Relaxed structures: P3221 SiO2(10-10) on Pnma SrTa2O6(100)

3 cells of SiO2(10-10) on 2 of SrTa2O6(100), with [0001] along [001]; the film is strained by +4.2% and +4.2% in the plane and −1.9% along its normal. The learned potential PET-MAD placed the film on the substrate, for up to three pairs of terminations. DFT then relaxed up to 6 Å on each side of the interface, with the rest of the substrate held and the rest of the film rigid, and the same atoms of each slab alone.

The interface (186 O, 45 Si, 16 Sr and 32 Ta atoms), relaxed in r2SCAN+rVV10:
279
Lattice="5.6083 0 0 0 15.2439 0 0 0 56" pbc="T T F"
O 3.246 0.171 6.737
O 3.256 3.652 6.74
O 3.246 7.793 6.737
O 3.256 11.274 6.74
Sr 4.843 1.908 7.13
Sr 4.843 9.53 7.13
O 1.987 5.719 8.184
O 1.987 13.341 8.184
Ta 2.438 3.85 8.329
Ta 2.435 7.589 8.328
Ta 2.438 11.472 8.329
Ta 2.435 15.211 8.328
O 0.524 0.361 8.709
O 2.75 1.909 8.694
O 0.526 3.454 8.709
O 0.524 7.983 8.709
O 2.75 9.531 8.694
O 0.526 11.076 8.709
O 3.594 4.256 9.802
O 3.592 7.184 9.802
O 3.594 11.878 9.802
O 3.592 14.806 9.802
Ta 5.375 0.01 10.466
Ta 5.375 3.795 10.467
O 0.252 5.718 10.46
Ta 5.375 7.631 10.466
Ta 5.375 11.416 10.467
O 0.252 13.34 10.46
O 4.867 1.907 10.637
O 4.867 9.529 10.637
Sr 2.585 5.718 11.667
Sr 2.585 13.34 11.667
O 1.221 0.266 11.765
O 1.223 3.549 11.764
O 1.221 7.888 11.765
O 1.223 11.17 11.764
O 4.384 4.075 12.302
O 4.384 7.357 12.302
O 4.384 11.697 12.302
O 4.384 14.98 12.302
Sr 3.018 1.905 12.472
Sr 3.018 9.527 12.472
O 0.789 5.716 13.466
O 0.789 13.338 13.466
Ta 0.212 3.841 13.605
Ta 0.212 7.592 13.605
Ta 0.212 11.463 13.605
Ta 0.212 15.214 13.605
O 5.426 1.905 13.653
O 5.426 9.527 13.653
O 2.023 0.383 14.378
O 2.023 3.428 14.378
O 2.023 8.005 14.378
O 2.023 11.05 14.378
O 4.827 4.194 15.198
O 4.827 7.239 15.198
O 4.827 11.816 15.198
O 4.827 14.861 15.198
O 2.621 5.716 15.922
O 2.621 13.338 15.922
Ta 3.016 0.03 15.971
Ta 3.016 3.781 15.971
Ta 3.016 7.652 15.971
Ta 3.016 11.403 15.971
O 3.594 1.905 16.11
O 3.594 9.527 16.11
Sr 0.214 5.716 17.104
Sr 0.214 13.338 17.104
O 1.58 0.264 17.273
O 1.58 3.547 17.273
O 1.58 7.886 17.273
O 1.58 11.169 17.273
O 4.028 4.075 17.804
O 4.028 7.357 17.804
O 4.028 11.697 17.804
O 4.028 14.98 17.804
Sr 5.394 1.905 17.974
Sr 5.394 9.527 17.974
O 2.015 5.716 18.968
O 2.015 13.338 18.968
Ta 2.592 3.841 19.107
Ta 2.592 7.592 19.107
Ta 2.592 11.463 19.107
Ta 2.592 15.214 19.107
O 2.987 1.905 19.155
O 2.987 9.527 19.155
O 0.781 0.383 19.88
O 0.781 3.428 19.88
O 0.781 8.005 19.88
O 0.781 11.05 19.88
O 3.586 4.194 20.7
O 3.586 7.239 20.7
O 3.586 11.816 20.7
O 3.586 14.861 20.7
O 0.183 5.716 21.424
O 0.183 13.338 21.424
Ta 5.396 0.03 21.473
Ta 5.396 3.781 21.473
Ta 5.396 7.652 21.473
Ta 5.396 11.403 21.473
O 4.819 1.905 21.612
O 4.819 9.527 21.612
Sr 2.59 5.716 22.606
Sr 2.59 13.338 22.606
O 1.224 0.264 22.776
O 1.224 3.547 22.776
O 1.224 7.886 22.776
O 1.224 11.169 22.776
O 4.346 4.083 23.302
O 4.37 7.335 23.277
O 4.404 11.706 23.254
O 4.365 14.986 23.289
Sr 3.012 1.851 23.444
Sr 3.041 9.58 23.525
Ta 0.163 3.82 24.55
O 5.403 1.932 24.556
O 0.719 5.679 24.594
Ta 0.195 7.661 24.581
O 5.441 9.513 24.563
Ta 0.255 11.457 24.603
O 0.757 13.386 24.58
Ta 0.161 15.235 24.657
O 2.007 3.378 25.348
O 2.04 11.061 25.35
O 1.865 7.894 25.649
O 1.775 0.355 25.788
O 4.712 11.697 26.006
O 4.654 7.341 26.069
O 4.574 15.092 26.103
O 4.783 4.01 26.255
Ta 2.956 3.75 26.884
O 2.708 5.674 26.895
O 2.882 13.35 27.05
Ta 2.917 11.338 27.131
Ta 3.049 7.708 27.178
O 3.556 9.473 27.213
Ta 2.955 0.009 27.307
Sr 0.356 5.861 27.423
O 3.182 1.972 27.456
Sr 0.061 13.282 27.51
O 1.357 11.268 27.973
O 1.708 3.938 28.425
O 1.532 8.06 28.472
O 4.106 6.87 28.731
O 4.136 11.585 28.718
O 4.313 0.062 28.81
O 1.618 14.863 28.758
O 0.018 2.329 29.581
Si 0.907 3.649 29.8
O 5.498 4.962 29.894
Si 1.098 8.662 29.942
Si 4.832 0.978 30.043
Si 5.05 11.439 30.023
O 0.339 12.821 29.988
O 0.32 10.073 30.11
Si 4.719 6.399 30.151
Si 1.213 14.181 30.195
O 0.137 7.537 30.592
O 0.245 0.032 30.898
O 2.398 8.606 30.926
O 3.655 1.524 31.01
O 2.507 13.695 30.998
O 1.928 3.544 31.051
O 3.665 6.281 31.343
O 4.103 11.555 31.359
Si 2.789 2.494 31.968
Si 2.842 7.508 32.037
Si 3 12.537 32.023
O 1.754 11.671 32.622
O 1.721 1.539 32.694
O 1.634 6.674 32.687
O 3.712 3.301 33.045
O 3.681 8.35 33.126
O 3.653 13.445 33.181
O 0.288 4.623 33.787
O 0.286 9.711 33.772
O 0.293 14.782 33.795
Si 1.026 0.966 34.02
Si 1.016 6.056 34.027
Si 1.039 11.141 33.99
Si 4.811 3.5 34.253
Si 4.811 8.581 34.253
Si 4.811 13.663 34.253
O 5.54 2.066 34.484
O 5.54 7.147 34.484
O 5.54 12.228 34.484
O 2.229 0.815 35.091
O 2.229 5.896 35.091
O 2.229 10.977 35.091
O 4.109 4.011 35.618
O 4.109 9.093 35.618
O 4.109 14.174 35.618
Si 2.92 4.947 36.202
Si 2.92 10.028 36.202
Si 2.92 15.109 36.202
O 1.731 4.011 36.786
O 1.731 9.092 36.786
O 1.731 14.174 36.786
O 3.608 0.817 37.315
O 3.608 5.898 37.315
O 3.608 10.98 37.315
O 0.303 2.064 37.919
O 0.303 7.145 37.919
O 0.303 12.226 37.919
Si 1.028 3.499 38.15
Si 1.028 8.581 38.15
Si 1.028 13.662 38.15
Si 4.811 0.96 38.394
Si 4.811 6.041 38.394
Si 4.811 11.122 38.394
O 5.54 4.606 38.625
O 5.54 9.688 38.625
O 5.54 14.769 38.625
O 2.229 3.356 39.231
O 2.229 8.437 39.231
O 2.229 13.518 39.231
O 4.109 1.471 39.758
O 4.109 6.552 39.758
O 4.109 11.633 39.758
Si 2.92 2.406 40.343
Si 2.92 7.487 40.343
Si 2.92 12.569 40.343
O 1.731 1.471 40.927
O 1.731 6.552 40.927
O 1.731 11.633 40.927
O 3.608 3.358 41.455
O 3.608 8.439 41.455
O 3.608 13.52 41.455
O 0.303 4.604 42.06
O 0.303 9.686 42.06
O 0.303 14.767 42.06
Si 1.028 0.959 42.291
Si 1.028 6.04 42.291
Si 1.028 11.121 42.291
Si 4.811 3.5 42.534
Si 4.811 8.581 42.534
Si 4.811 13.663 42.534
O 5.54 2.066 42.766
O 5.54 7.147 42.766
O 5.54 12.228 42.766
O 2.229 0.815 43.372
O 2.229 5.896 43.372
O 2.229 10.977 43.372
O 4.106 4.016 43.898
O 4.106 9.097 43.898
O 4.106 14.178 43.898
Si 2.904 4.932 44.481
Si 2.904 10.013 44.481
Si 2.904 15.095 44.481
O 1.724 3.99 45.066
O 1.724 9.071 45.066
O 1.724 14.153 45.066
O 3.546 0.787 45.632
O 3.546 5.868 45.632
O 3.546 10.949 45.632
O 0.16 2.148 46.135
O 0.16 7.229 46.135
O 0.16 12.311 46.135
Si 0.963 3.526 46.414
Si 0.963 8.607 46.414
Si 0.963 13.689 46.414
Si 4.769 1 46.682
Si 4.769 6.082 46.682
Si 4.769 11.163 46.682
O 5.565 4.694 46.891
O 5.565 9.775 46.891
O 5.565 14.857 46.891
O 2.127 3.216 47.514
O 2.127 8.298 47.514
O 2.127 13.379 47.514
O 4.048 1.51 48.047
O 4.048 6.592 48.047
O 4.048 11.673 48.047
Si 2.525 1.91 48.374
Si 2.525 6.991 48.374
Si 2.525 12.072 48.374
O 1.575 1.141 49.263
O 1.575 6.223 49.263
O 1.575 11.304 49.263

The strained slab of P3221 SiO2(10-10) alone (90 O and 45 Si atoms), relaxed in r2SCAN+rVV10:
135
Lattice="5.6083 0 0 0 15.2439 0 0 0 33.6" pbc="T T F"
O 3.565 0.614 6.727
O 3.565 5.696 6.726
O 3.565 10.777 6.726
O 0.079 2.376 7.283
O 0.079 7.457 7.283
O 0.079 12.539 7.283
Si 4.693 1.044 7.658
Si 4.693 6.125 7.658
Si 4.693 11.207 7.657
Si 0.89 3.559 7.889
Si 0.89 8.64 7.889
Si 0.89 13.722 7.889
O 0.302 4.992 7.998
O 0.302 10.074 7.998
O 0.303 15.155 7.998
O 2.253 3.298 8.632
O 2.253 8.38 8.632
O 2.254 13.461 8.633
O 4.211 1.498 9.192
O 4.211 6.579 9.192
O 4.212 11.66 9.192
Si 2.982 2.348 9.762
Si 2.982 7.429 9.762
Si 2.982 12.511 9.762
O 1.764 1.46 10.357
O 1.764 6.542 10.357
O 1.764 11.623 10.357
O 3.615 3.355 10.868
O 3.615 8.436 10.868
O 3.615 13.517 10.868
O 0.29 4.614 11.47
O 0.29 9.695 11.47
O 0.29 14.776 11.47
Si 1.03 0.962 11.709
Si 1.03 6.044 11.709
Si 1.03 11.125 11.709
Si 4.81 3.501 11.956
Si 4.81 8.582 11.956
Si 4.81 13.663 11.956
O 5.538 2.066 12.187
O 5.538 7.147 12.187
O 5.538 12.229 12.187
O 2.227 0.815 12.794
O 2.227 5.897 12.794
O 2.227 10.978 12.794
O 4.107 4.012 13.321
O 4.107 9.093 13.321
O 4.107 14.174 13.321
Si 2.919 4.947 13.905
Si 2.919 10.029 13.905
Si 2.919 15.11 13.905
O 1.73 4.012 14.489
O 1.73 9.093 14.489
O 1.73 14.174 14.489
O 3.606 0.817 15.018
O 3.606 5.899 15.018
O 3.606 10.98 15.018
O 0.302 2.064 15.623
O 0.302 7.145 15.623
O 0.302 12.227 15.623
Si 1.027 3.5 15.853
Si 1.027 8.581 15.853
Si 1.027 13.662 15.853
Si 4.81 0.96 16.097
Si 4.81 6.041 16.097
Si 4.81 11.123 16.097
O 5.538 4.607 16.328
O 5.538 9.688 16.328
O 5.538 14.769 16.328
O 2.227 3.356 16.934
O 2.227 8.437 16.934
O 2.227 13.518 16.934
O 4.107 1.471 17.461
O 4.107 6.552 17.461
O 4.107 11.634 17.461
Si 2.919 2.407 18.046
Si 2.919 7.488 18.046
Si 2.919 12.569 18.046
O 1.73 1.471 18.63
O 1.73 6.552 18.63
O 1.73 11.634 18.63
O 3.606 3.358 19.158
O 3.606 8.439 19.158
O 3.606 13.521 19.158
O 0.302 4.605 19.763
O 0.302 9.686 19.763
O 0.302 14.767 19.763
Si 1.027 0.959 19.994
Si 1.027 6.04 19.994
Si 1.027 11.122 19.994
Si 4.81 3.501 20.237
Si 4.81 8.582 20.237
Si 4.81 13.663 20.237
O 5.538 2.066 20.468
O 5.538 7.147 20.468
O 5.538 12.229 20.468
O 2.227 0.815 21.075
O 2.227 5.897 21.075
O 2.227 10.978 21.075
O 4.104 4.016 21.601
O 4.104 9.097 21.601
O 4.104 14.179 21.601
Si 2.903 4.932 22.184
Si 2.903 10.014 22.184
Si 2.903 15.095 22.184
O 1.723 3.99 22.769
O 1.723 9.072 22.769
O 1.723 14.153 22.769
O 3.544 0.787 23.335
O 3.544 5.869 23.335
O 3.544 10.95 23.335
O 0.159 2.149 23.838
O 0.159 7.23 23.838
O 0.159 12.311 23.838
Si 0.962 3.527 24.117
Si 0.962 8.608 24.117
Si 0.962 13.689 24.117
Si 4.767 1.001 24.385
Si 4.767 6.082 24.385
Si 4.767 11.163 24.385
O 5.564 4.695 24.594
O 5.564 9.776 24.594
O 5.564 14.857 24.594
O 2.126 3.217 25.217
O 2.126 8.298 25.217
O 2.126 13.379 25.217
O 4.046 1.511 25.75
O 4.046 6.592 25.75
O 4.046 11.673 25.75
Si 2.523 1.91 26.077
Si 2.523 6.992 26.077
Si 2.523 12.073 26.077
O 1.574 1.142 26.966
O 1.574 6.223 26.966
O 1.574 11.304 26.966

The interface (186 O, 45 Si, 16 Sr and 32 Ta atoms), relaxed in r2SCAN+rVV10:
279
Lattice="5.6083 0 0 0 15.2439 0 0 0 56" pbc="T T F"
O 3.246 0.171 6.634
O 3.256 3.652 6.637
O 3.246 7.793 6.634
O 3.256 11.274 6.637
Sr 4.843 1.908 7.027
Sr 4.843 9.53 7.027
O 1.987 5.719 8.081
O 1.987 13.341 8.081
Ta 2.438 3.85 8.226
Ta 2.435 7.589 8.225
Ta 2.438 11.472 8.226
Ta 2.435 15.211 8.225
O 0.524 0.361 8.607
O 2.75 1.909 8.591
O 0.526 3.454 8.606
O 0.524 7.983 8.607
O 2.75 9.531 8.591
O 0.526 11.076 8.606
O 3.594 4.256 9.699
O 3.592 7.184 9.699
O 3.594 11.878 9.699
O 3.592 14.806 9.699
Ta 5.375 0.01 10.363
Ta 5.375 3.795 10.364
O 0.252 5.718 10.357
Ta 5.375 7.631 10.363
Ta 5.375 11.416 10.364
O 0.252 13.34 10.357
O 4.867 1.907 10.534
O 4.867 9.529 10.534
Sr 2.585 5.718 11.564
Sr 2.585 13.34 11.564
O 1.221 0.266 11.662
O 1.223 3.549 11.662
O 1.221 7.888 11.662
O 1.223 11.17 11.662
O 4.384 4.075 12.199
O 4.384 7.357 12.199
O 4.384 11.697 12.199
O 4.384 14.98 12.199
Sr 3.018 1.905 12.369
Sr 3.018 9.527 12.369
O 0.789 5.716 13.363
O 0.789 13.338 13.363
Ta 0.212 3.841 13.502
Ta 0.212 7.592 13.502
Ta 0.212 11.463 13.502
Ta 0.212 15.214 13.502
O 5.426 1.905 13.55
O 5.426 9.527 13.55
O 2.023 0.383 14.275
O 2.023 3.428 14.275
O 2.023 8.005 14.275
O 2.023 11.05 14.275
O 4.827 4.194 15.095
O 4.827 7.239 15.095
O 4.827 11.816 15.095
O 4.827 14.861 15.095
O 2.621 5.716 15.819
O 2.621 13.338 15.819
Ta 3.016 0.03 15.868
Ta 3.016 3.781 15.868
Ta 3.016 7.652 15.868
Ta 3.016 11.403 15.868
O 3.594 1.905 16.007
O 3.594 9.527 16.007
Sr 0.214 5.716 17.001
Sr 0.214 13.338 17.001
O 1.58 0.264 17.17
O 1.58 3.547 17.17
O 1.58 7.886 17.17
O 1.58 11.169 17.17
O 4.028 4.075 17.701
O 4.028 7.357 17.701
O 4.028 11.697 17.701
O 4.028 14.98 17.701
Sr 5.394 1.905 17.871
Sr 5.394 9.527 17.871
O 2.015 5.716 18.865
O 2.015 13.338 18.865
Ta 2.592 3.841 19.004
Ta 2.592 7.592 19.004
Ta 2.592 11.463 19.004
Ta 2.592 15.214 19.004
O 2.987 1.905 19.052
O 2.987 9.527 19.052
O 0.781 0.383 19.777
O 0.781 3.428 19.777
O 0.781 8.005 19.777
O 0.781 11.05 19.777
O 3.586 4.194 20.597
O 3.586 7.239 20.597
O 3.586 11.816 20.597
O 3.586 14.861 20.597
O 0.183 5.716 21.322
O 0.183 13.338 21.322
Ta 5.396 0.03 21.37
Ta 5.396 3.781 21.37
Ta 5.396 7.652 21.37
Ta 5.396 11.403 21.37
O 4.819 1.905 21.509
O 4.819 9.527 21.509
Sr 2.59 5.716 22.503
Sr 2.59 13.338 22.503
O 1.224 0.264 22.673
O 1.224 3.547 22.673
O 1.224 7.886 22.673
O 1.224 11.169 22.673
O 4.395 4.081 23.208
O 4.4 7.345 23.212
O 4.391 11.688 23.182
O 4.369 15.007 23.203
Sr 3.03 1.942 23.36
Sr 3.027 9.556 23.36
O 0.706 13.378 24.331
O 0.785 5.704 24.356
Ta 0.232 3.846 24.516
Ta 0.246 7.61 24.491
O 5.419 9.503 24.542
Ta 0.207 11.448 24.536
Ta 0.22 15.218 24.461
O 5.393 1.914 24.56
O 2.028 0.383 25.174
O 2.032 11.058 25.163
O 2.019 3.472 25.334
O 2.071 7.963 25.284
O 4.805 4.172 26.123
O 4.925 7.206 26.126
O 4.85 11.885 26.066
O 4.846 14.944 26.219
O 2.474 13.355 26.458
Ta 3.034 15.207 26.726
Ta 3.183 7.775 26.819
Ta 3.07 3.843 26.917
O 2.663 5.75 26.9
O 3.673 9.596 26.855
Ta 2.916 11.41 26.862
O 3.031 1.81 27.122
O 1.491 11.148 27.907
Sr 0.304 13.155 27.905
Sr 0.334 5.83 28.128
O 1.951 8.223 28.31
O 4.199 3.535 28.639
O 1.803 3.955 28.558
O 3.756 12.359 28.608
O 2.466 14.697 28.596
O 4.19 7.33 28.716
Si 3.017 13.457 29.52
Si 2.912 3.444 29.634
Si 3.008 8.02 29.557
O 1.723 12.833 30.325
O 2.196 2.156 30.357
O 2.112 7.017 30.461
O 3.646 9.209 30.502
O 4.143 14.099 30.482
O 3.393 4.368 30.891
O 0.107 10.854 31.228
O 0.335 0.522 31.333
O 0.081 5.688 31.266
Si 1.142 1.912 31.566
Si 4.8 9.551 31.613
Si 1.044 12.125 31.642
O 0.048 3.113 31.748
Si 1.064 6.928 31.67
Si 4.745 4.456 31.773
O 0.172 8.269 31.834
Si 4.939 14.584 31.798
O 0.135 13.281 32.335
O 2.215 11.704 32.67
O 2.023 1.76 32.916
O 2.003 6.649 32.946
O 3.909 15.089 32.924
O 4.056 9.861 33.028
O 4.144 4.817 33.228
Si 2.831 0.678 33.798
Si 2.922 10.751 33.777
Si 2.893 5.65 33.853
O 1.788 4.614 34.407
O 1.77 9.795 34.407
O 1.756 14.873 34.408
O 3.629 1.503 34.932
O 3.629 6.584 34.932
O 3.629 11.665 34.932
O 0.324 2.749 35.536
O 0.324 7.83 35.536
O 0.324 12.912 35.536
Si 1.049 4.185 35.767
Si 1.049 9.266 35.767
Si 1.049 14.348 35.767
Si 4.832 1.645 36.011
Si 4.832 6.726 36.011
Si 4.832 11.808 36.011
O 5.561 0.211 36.242
O 5.561 5.292 36.242
O 5.561 10.373 36.242
O 2.249 4.041 36.848
O 2.249 9.122 36.848
O 2.249 14.204 36.848
O 4.13 2.156 37.375
O 4.13 7.237 37.375
O 4.13 12.319 37.375
Si 2.941 3.092 37.96
Si 2.941 8.173 37.96
Si 2.941 13.254 37.96
O 1.752 2.156 38.544
O 1.752 7.237 38.544
O 1.752 12.319 38.544
O 3.629 4.043 39.072
O 3.629 9.125 39.072
O 3.629 14.206 39.072
O 0.324 0.208 39.677
O 0.324 5.29 39.677
O 0.324 10.371 39.677
Si 1.049 1.644 39.908
Si 1.049 6.726 39.908
Si 1.049 11.807 39.908
Si 4.832 4.186 40.151
Si 4.832 9.267 40.151
Si 4.832 14.348 40.151
O 5.561 2.751 40.382
O 5.561 7.833 40.382
O 5.561 12.914 40.382
O 2.249 1.5 40.989
O 2.249 6.582 40.989
O 2.249 11.663 40.989
O 4.13 4.697 41.516
O 4.13 9.778 41.516
O 4.13 14.86 41.516
Si 2.941 0.551 42.1
Si 2.941 5.632 42.1
Si 2.941 10.714 42.1
O 1.752 4.697 42.685
O 1.752 9.778 42.685
O 1.752 14.859 42.685
O 3.629 1.503 43.213
O 3.629 6.584 43.213
O 3.629 11.665 43.213
O 0.324 2.749 43.818
O 0.324 7.83 43.818
O 0.324 12.912 43.818
Si 1.049 4.185 44.048
Si 1.049 9.266 44.048
Si 1.049 14.348 44.048
Si 4.831 1.645 44.289
Si 4.831 6.727 44.289
Si 4.831 11.808 44.289
O 5.571 0.217 44.537
O 5.571 5.298 44.537
O 5.571 10.38 44.537
O 2.238 4.034 45.145
O 2.238 9.115 45.145
O 2.238 14.197 45.145
O 4.105 2.146 45.646
O 4.105 7.227 45.646
O 4.105 12.309 45.646
Si 2.896 3.042 46.242
Si 2.896 8.123 46.242
Si 2.896 13.205 46.242
O 1.697 2.19 46.866
O 1.697 7.271 46.866
O 1.697 12.352 46.866
O 3.635 4.012 47.352
O 3.635 9.093 47.352
O 3.635 14.175 47.352
O 5.587 0.604 48.005
O 5.587 5.686 48.005
O 5.587 10.767 48.005
Si 5.004 4.248 48.093
Si 5.004 9.329 48.093
Si 5.004 14.41 48.093
Si 1.184 1.74 48.386
Si 1.184 6.821 48.386
Si 1.184 11.902 48.386
O 0.17 3.064 48.752
O 0.17 8.145 48.752
O 0.17 13.226 48.752
O 2.264 1.303 49.368
O 2.264 6.384 49.368
O 2.264 11.466 49.368

The strained slab of P3221 SiO2(10-10) alone (90 O and 45 Si atoms), relaxed in r2SCAN+rVV10:
135
Lattice="5.6083 0 0 0 15.2439 0 0 0 34.56" pbc="T T F"
O 4.287 1.825 7.512
O 4.415 11.844 7.818
O 4.387 6.698 7.889
Si 3.315 2.611 8.361
Si 3.349 7.609 8.505
Si 3.36 12.712 8.467
O 1.787 2.225 8.682
O 1.783 7.3 8.689
O 1.806 12.362 8.673
O 3.714 3.915 9.222
O 3.719 9.006 9.222
O 3.707 14.098 9.22
O 0.301 0.289 9.827
O 0.338 5.33 9.88
O 0.329 10.426 9.872
Si 1.073 1.69 10.038
Si 1.056 6.759 10.042
Si 1.069 11.846 10.029
Si 4.883 4.203 10.318
Si 4.891 9.291 10.325
Si 4.891 14.383 10.309
O 0.046 2.805 10.604
O 0.046 7.889 10.613
O 0.065 12.99 10.584
O 2.303 1.476 11.084
O 2.309 6.578 11.082
O 2.309 11.657 11.08
O 4.119 4.681 11.661
O 4.123 9.766 11.666
O 4.137 14.849 11.663
Si 2.947 0.543 12.236
Si 2.941 5.631 12.234
Si 2.94 10.713 12.234
O 1.739 4.715 12.822
O 1.739 9.796 12.822
O 1.747 14.867 12.822
O 3.617 1.508 13.35
O 3.617 6.589 13.35
O 3.617 11.671 13.35
O 0.312 2.755 13.955
O 0.312 7.836 13.955
O 0.312 12.917 13.955
Si 1.037 4.19 14.185
Si 1.037 9.272 14.185
Si 1.037 14.353 14.185
Si 4.82 1.651 14.429
Si 4.82 6.732 14.429
Si 4.82 11.813 14.429
O 5.549 0.216 14.66
O 5.549 5.297 14.66
O 5.549 10.379 14.66
O 2.237 4.047 15.267
O 2.237 9.128 15.267
O 2.237 14.209 15.267
O 4.118 2.162 15.793
O 4.118 7.243 15.793
O 4.118 12.324 15.793
Si 2.929 3.097 16.378
Si 2.929 8.178 16.378
Si 2.929 13.26 16.378
O 1.74 2.162 16.962
O 1.74 7.243 16.962
O 1.74 12.324 16.962
O 3.617 4.049 17.491
O 3.617 9.13 17.491
O 3.617 14.211 17.491
O 0.312 0.214 18.095
O 0.312 5.295 18.095
O 0.312 10.377 18.095
Si 1.037 1.65 18.326
Si 1.037 6.731 18.326
Si 1.037 11.812 18.326
Si 4.82 4.191 18.569
Si 4.82 9.272 18.569
Si 4.82 14.354 18.569
O 5.549 2.757 18.801
O 5.549 7.838 18.801
O 5.549 12.919 18.801
O 2.237 1.506 19.407
O 2.237 6.587 19.407
O 2.237 11.668 19.407
O 4.118 4.702 19.934
O 4.118 9.784 19.934
O 4.118 14.865 19.934
Si 2.929 0.556 20.518
Si 2.929 5.638 20.518
Si 2.929 10.719 20.518
O 1.74 4.702 21.103
O 1.74 9.784 21.103
O 1.74 14.865 21.103
O 3.617 1.508 21.631
O 3.617 6.589 21.631
O 3.617 11.671 21.631
O 0.312 2.755 22.236
O 0.312 7.836 22.236
O 0.312 12.917 22.236
Si 1.037 4.19 22.466
Si 1.037 9.272 22.466
Si 1.037 14.353 22.466
Si 4.819 1.651 22.707
Si 4.819 6.732 22.707
Si 4.819 11.813 22.707
O 5.559 0.223 22.955
O 5.559 5.304 22.955
O 5.559 10.385 22.955
O 2.226 4.04 23.563
O 2.226 9.121 23.563
O 2.226 14.202 23.563
O 4.093 2.151 24.064
O 4.093 7.233 24.064
O 4.093 12.314 24.064
Si 2.884 3.047 24.66
Si 2.884 8.129 24.66
Si 2.884 13.21 24.66
O 1.685 2.195 25.284
O 1.685 7.277 25.284
O 1.685 12.358 25.284
O 3.623 4.018 25.771
O 3.623 9.099 25.771
O 3.623 14.18 25.771
O 5.575 0.61 26.423
O 5.575 5.691 26.423
O 5.575 10.772 26.423
Si 4.992 4.253 26.512
Si 4.992 9.334 26.512
Si 4.992 14.416 26.512
Si 1.172 1.745 26.804
Si 1.172 6.826 26.804
Si 1.172 11.908 26.804
O 0.158 3.069 27.171
O 0.158 8.15 27.171
O 0.158 13.232 27.171
O 2.252 1.308 27.786
O 2.252 6.39 27.786
O 2.252 11.471 27.786
